Relaxed surfaces of AcN (Fm-3m)

Miller indices refer to the conventional cell with roughly a = 5.5 Å. A slab's termination, or an adsorbate's site, needn't be the most stable one. Unless it was free, the lattice is the bulk crystal's, which may come from another functional.

A (100) slab (6 Ac and 6 N atoms), relaxed in r2SCAN+rVV10 with the first 4 atoms held:
12
Lattice="3.9006 0 0 0 3.9006 0 0 0 29.5906" pbc="T T F"
N 0 0 13.416
Ac 1.95 1.95 13.416
Ac 0 0 16.174
N 1.95 1.95 16.174
Ac 1.95 1.95 7.923
N 0 0 8.118
N 1.95 1.95 10.473
Ac 0 0 10.604
Ac 1.95 1.95 18.986
N 0 0 19.118
N 1.95 1.95 21.473
Ac 0 0 21.667

A (210) slab (13 Ac and 13 N atoms), relaxed in r2SCAN+rVV10 with the first 10 atoms held:
26
Lattice="5.5163 0 0 -2.7581 6.1674 0 0 0 30.6017" pbc="T T F"
Ac 0 1.233 12.834
N 2.758 1.233 12.834
N 0 3.7 14.067
Ac 2.758 3.7 14.067
N 0 0 15.301
Ac 2.758 0 15.301
Ac 0 2.467 16.534
N 2.758 2.467 16.534
N 0 4.934 17.768
Ac 2.758 4.934 17.768
Ac 0 3.863 8.015
N 2.758 3.88 8.294
Ac 2.758 6.086 9.212
N 0 5.9 9.287
N 0 2.611 10.147
Ac 2.758 2.342 10.179
Ac 0 4.879 11.627
N 2.758 5.103 11.581
N 0 1.064 19.021
Ac 2.758 1.288 18.975
Ac 0 3.825 20.422
N 2.758 3.556 20.455
N 2.758 0.267 21.315
Ac 0 0.082 21.39
N 0 2.287 22.307
Ac 2.758 2.305 22.586
